Relaxed structures: Imm2 Cu2SnTe3(101) on P42/nmc HfO2(101)

1 cell of Cu2SnTe3(101) on 2 of HfO2(101), with [1-1-1] along [010]; the film is strained by −2.8% and −4.4% in the plane and +3.0% along its normal. The learned potential PET-MAD placed the film on the substrate, for up to three pairs of terminations. DFT then relaxed up to 6 Å on each side of the interface, with the rest of the substrate held and the rest of the film rigid, and the same atoms of each slab alone.

The interface (8 Cu, 28 Hf, 56 O, 4 Sn and 12 Te atoms), relaxed in r2SCAN+rVV10:
108
Lattice="-7.1284 0 0 -3.5642 -6.265 0 0 0 48" pbc="T T F"
O -5.362 -0.582 7.289
O -1.798 -0.582 7.289
O -7.128 -4.027 7.492
O -3.564 -4.027 7.492
Hf -8.917 -4.963 8.123
Hf -5.352 -4.963 8.123
Hf -7.116 -1.741 8.22
Hf -3.552 -1.741 8.22
O -5.343 -2.621 8.804
O -1.778 -2.621 8.804
O -7.134 -6.151 9.049
O -3.57 -6.151 9.049
O -8.915 -4.756 10.191
O -5.35 -4.756 10.191
O -7.126 -2.003 10.453
O -3.562 -2.003 10.453
Hf -5.347 -2.885 11.049
Hf -1.783 -2.885 11.049
Hf -7.127 -5.988 11.093
Hf -3.563 -5.988 11.093
O -5.346 -0.586 11.676
O -1.782 -0.586 11.676
O -7.128 -4.116 11.943
O -3.564 -4.116 11.943
O -5.346 -2.7 13.133
O -1.782 -2.7 13.133
O -7.129 -6.243 13.418
O -3.564 -6.243 13.418
Hf -7.128 -3.965 14.008
Hf -3.564 -3.965 14.008
Hf -5.346 -0.832 14.008
Hf -1.782 -0.832 14.008
O -8.911 -4.819 14.599
O -5.346 -4.819 14.599
O -7.128 -2.097 14.883
O -3.564 -2.097 14.883
O -5.346 -0.672 16.064
O -1.782 -0.672 16.064
O -7.128 -4.215 16.349
O -3.564 -4.215 16.349
Hf -8.911 -5.069 16.939
Hf -5.346 -5.069 16.939
Hf -7.129 -1.937 16.939
Hf -3.564 -1.937 16.939
O -5.346 -2.791 17.53
O -1.782 -2.791 17.53
O -7.128 -0.069 17.814
O -3.564 -0.069 17.814
O -8.911 -4.909 18.996
O -5.346 -4.909 18.996
O -7.128 -2.188 19.28
O -3.564 -2.188 19.28
Hf -7.128 -6.174 19.871
Hf -3.564 -6.174 19.871
Hf -5.346 -3.042 19.871
Hf -1.782 -3.042 19.871
O -5.346 -0.763 20.461
O -1.782 -0.763 20.461
O -7.128 -4.306 20.745
O -3.564 -4.306 20.745
O -5.324 -2.882 21.919
O -1.902 -2.859 21.934
O -7.062 -0.133 22.202
O -3.581 -0.213 22.268
Hf -7.049 -4.177 22.814
Hf -3.539 -4.149 22.803
Hf -1.704 -0.978 22.757
Hf -5.35 -1.063 22.876
O -5.304 -5.058 23.291
O -8.858 -4.918 23.502
O -7.141 -2.308 23.61
O -3.779 -2.358 23.848
O -1.734 -0.909 24.771
O -5.67 -0.774 24.917
O -6.934 -4.33 25.179
O -3.62 -4.572 25.352
Hf -8.72 -5.182 25.701
Hf -7.121 -2.13 25.723
Hf -3.587 -2.233 25.842
Hf -5.312 -5.545 25.914
O -1.778 -3.077 26.235
O -3.613 -0.284 26.452
O -5.364 -2.827 26.653
O -0.575 -0.585 26.969
Sn -8.708 -5.005 28.678
Cu -5.047 -2.997 28.666
Cu -1.446 -0.813 28.799
Te -6.115 -5.02 29.757
Te -2.777 -2.74 29.757
Te -6.265 -1.032 29.84
Cu -6.115 -5.015 32.315
Cu -2.715 -2.834 32.294
Sn -6.143 -0.735 32.575
Te -7.49 -3.084 33.243
Te -3.87 -4.761 33.474
Te -3.578 -0.769 33.475
Cu -3.888 -4.988 35.996
Cu -3.785 -0.863 36.006
Sn -7.328 -2.811 36.102
Te -8.645 -5.136 36.906
Te -4.789 -2.898 37.082
Te -1.522 -0.639 37.09
Cu -4.979 -2.891 39.627
Cu -1.393 -0.822 39.632
Sn -8.536 -4.995 39.819
Te -5.945 -4.992 40.672
Te -2.68 -2.739 40.685
Te -6.239 -0.981 40.719

The strained slab of Imm2 Cu2SnTe3(101) alone (8 Cu, 4 Sn and 12 Te atoms), relaxed in r2SCAN+rVV10:
24
Lattice="-7.1284 0 0 -3.5642 -6.265 0 0 0 25.6" pbc="T T F"
Sn -8.497 -4.774 6.48
Cu -5.019 -2.858 7.822
Cu -1.508 -0.745 7.823
Te -6.188 -0.712 7.899
Te -6.256 -4.92 8.22
Te -2.611 -2.882 8.201
Cu -2.662 -2.823 10.737
Cu -6.164 -4.955 10.759
Sn -6.107 -0.6 10.754
Te -7.432 -2.95 11.601
Te -3.889 -4.737 11.831
Te -3.596 -0.744 11.832
Cu -3.907 -4.963 14.353
Cu -3.803 -0.838 14.363
Sn -7.346 -2.786 14.459
Te -8.664 -5.111 15.263
Te -4.807 -2.873 15.439
Te -1.541 -0.614 15.446
Cu -4.997 -2.866 17.984
Cu -1.411 -0.797 17.989
Sn -8.554 -4.971 18.176
Te -5.964 -4.967 19.029
Te -2.698 -2.714 19.042
Te -6.258 -0.957 19.076
